Crystal record: LuCl2Br (C2/m)

This crystal was built from ScCl2Br (C2/m; itself a constructed crystal) by replacing Sc by Lu.

Method
r2SCAN+D3(BJ): meta-GGA DFT (VASP), gave the structure
HSE06+D3(BJ): hybrid DFT (VASP), at the r2SCAN+D3(BJ) geometry
rev-vdW-DF2: plane-wave DFT (VASP), relaxed for itself

Computing times, on virtual CPUs of a shared Intel Xeon server
Method | k-points | One run
r2SCAN+D3(BJ) (VASP) | 5×5×4 | not given
rev-vdW-DF2 (VASP) | 5×5×4 | not given
SCAN (GPAW) | 5×5×4 | 8.4 min on 6 CPUs
TASK (GPAW) | 5×5×4 | 5.2 min on 2 CPUs
Hartree-Fock (VASP) | 3×3×2 | not given
HSE06+D3(BJ) (VASP) | 3×3×2 | not given
HSE06+BSE (VASP) | 4×4×4 | not given
One run is the wall time to compute the 8-atom cell from scratch, at fixed geometry with those k-points, plus any analysis of its bands, orbitals and charges, which differs between methods. The time of a method with +BSE in its name includes its semilocal bands and screening, but not the run whose gap it borrows.

The formation energy's elemental references include the Br2 molecule.

Structure
{"space_group": "C2/m (No. 12)", "abc_angstrom": [6.64, 11.904, 6.389], "angles": [90, 108.83, 90], "sites": [["Cl", "8j", 0.2524, 0.3182, 0.2396], ["Lu", "4g", 0, 0.1675, 0], ["Br", "4i", 0.2325, 0, 0.2629]]}

Stability
At 0 K, rev-vdW-DF2 finds no imaginary vibration at the zone centre.

Properties
Property | r2SCAN+D3(BJ) | HSE06+D3(BJ) | rev-vdW-DF2
Band gap (eV) | 4.80 | 5.62 | 4.19
Formation energy (eV/atom) | −2.501 | n/a | −2.302
Volume per atom (Å³) | 29.87 | n/a | 29.85
Bulk modulus (GPa) | 16 | n/a | 15
Harmonic-mean electron mass (m_e) | 0.914 | n/a | n/a
Harmonic-mean hole mass (m_e) | 1.04 | n/a | n/a

In r2SCAN+D3(BJ) the gap is indirect; the valence edge is mainly Br p and Cl p; the conduction edge is mainly Lu d. Hartree-Fock typically makes a semiconductor's gap 5.9 eV too wide. Hartree-Fock in the program VASP disagrees on the band gap, giving 12.72 eV. LDA in the program GPAW disagrees on the volume per atom, giving 27.66 Å³.